Relaxed point defects in CoAl3O6 (R3)

Each is one defect in a periodic cell, named by the atoms that it adds and removes. Nearby atoms may have rearranged, and its site needn't be the most stable one. Unless it was free, the lattice is the bulk crystal's, which may come from another functional.

One O vacancy (Al39Co13O77), relaxed in r2SCAN+U:
129
Lattice="-2.382 9.6266 4.3327 9.5278 -2.7505 4.3327 7.1459 6.8761 -4.3327" pbc="T T T"
Al 7.144 6.86 -2.426
Al 7.123 4.132 -1.912
Al 4.791 8.227 -1.946
Al 9.549 8.26 -1.921
O 4.031 4.029 -1.072
O 8.802 4.03 -1.083
O 6.377 5.608 -1.06
O 11.171 5.618 -1.085
O 3.833 6.884 -1.08
O 8.612 6.865 -1.091
O 6.427 8.145 -1.091
O 8.791 9.74 -1.091
O 6.226 10.957 -1.089
Al 2.384 1.361 -0.196
Al 4.747 5.508 -0.198
Al 9.529 5.51 -0.207
Al 14.287 5.498 -0.211
Al 7.162 9.61 -0.206
Al 4.75 13.74 -0.18
Co 4.762 2.756 0.169
Co 9.538 2.761 0.165
Co 2.363 6.9 0.174
Co 7.145 6.874 0.159
Co 11.907 6.883 0.167
Co 4.773 10.994 0.164
Co 9.531 11.008 0.164
O 3.167 0.236 1.131
O 0.935 1.347 1.08
O 5.717 1.373 1.095
O 10.461 1.365 1.095
O 7.865 2.646 1.098
O 12.618 2.639 1.094
O 3.089 2.676 1.085
O 0.739 4.257 1.092
O 5.492 4.259 1.1
O 10.271 4.272 1.108
O 15.018 4.251 1.095
O 3.311 5.509 1.097
O 8.078 5.485 1.089
O 12.838 5.49 1.105
O 0.686 6.775 1.093
O 5.467 6.766 1.092
O 10.234 6.774 1.101
O 15.008 6.751 1.078
O 3.068 8.447 1.066
O 7.881 8.377 1.084
O 12.654 8.378 1.096
O 5.695 9.607 1.091
O 10.477 9.613 1.096
O 2.982 10.836 1.099
O 7.838 10.898 1.063
O 5.483 12.483 1.112
O 10.284 12.511 1.082
O 3.276 13.701 1.087
O 8.121 13.708 1.118
O 5.368 14.975 1.139
Al 4.772 0.022 1.919
Al 2.387 4.138 1.909
Al 7.146 4.132 1.908
Al 11.915 4.118 1.901
Al 4.786 8.243 1.904
Al 14.298 8.243 1.883
Al 9.52 8.269 1.941
Al 2.348 12.381 1.916
Al 7.151 12.38 1.909
Al -0.125 8.063 2.111
Al 7.151 1.379 2.423
Al 11.906 1.38 2.41
Al -0.008 5.435 2.41
Al 4.765 5.506 2.421
Al 9.514 5.516 2.411
Al 7.161 9.643 2.406
Al 11.911 9.623 2.415
Al 9.527 13.748 2.406
Al 2.517 9.628 2.515
O 1.496 8.271 3.098
O 6.232 -0.007 3.248
O 10.997 -0.012 3.249
O 8.81 1.276 3.243
O 6.405 2.867 3.247
O 11.165 2.88 3.25
O 8.612 4.114 3.24
O 1.658 5.406 3.238
O 6.425 5.407 3.25
O -0.796 6.85 3.241
O 4.02 7.01 3.23
O 13.613 6.976 3.21
O 6.245 8.241 3.242
O -0.705 9.534 3.181
O 8.803 9.579 3.162
O 1.63 11.08 3.218
O 11.169 11.109 3.247
O 3.84 12.353 3.244
O 13.382 12.363 3.244
O 11.185 13.656 3.242
O 8.779 -1.265 3.253
O 4.054 1.294 3.27
O 3.855 4.127 3.253
O 11.152 5.454 3.313
O 8.79 6.968 3.26
O 11.029 8.223 3.256
O 4.111 9.542 3.264
O 13.563 9.503 3.256
O 6.413 11.122 3.251
O 8.619 12.371 3.259
Al 12.032 6.904 3.997
Al 4.767 2.759 4.138
Al 9.522 2.752 4.12
Al 2.365 6.892 4.112
Al 7.162 6.883 4.126
Al 9.517 10.982 4.113
Al 4.797 11.029 4.152
Co 9.532 -0.007 4.489
Co 7.154 4.123 4.49
Co 4.784 8.251 4.501
Co 11.904 12.368 4.493
Co 0.009 8.262 4.6
Co 9.523 8.251 4.557
O 8.08 2.709 5.397
O 5.489 4.006 5.432
O 7.914 5.623 5.434
O 5.702 6.847 5.421
O 7.824 8.133 5.439
O 3.087 8.157 5.398
O 5.507 9.762 5.435
O 10.251 9.778 5.457
Al 4.769 5.494 6.241
Al 7.15 9.629 6.243
Al 7.14 6.894 6.74
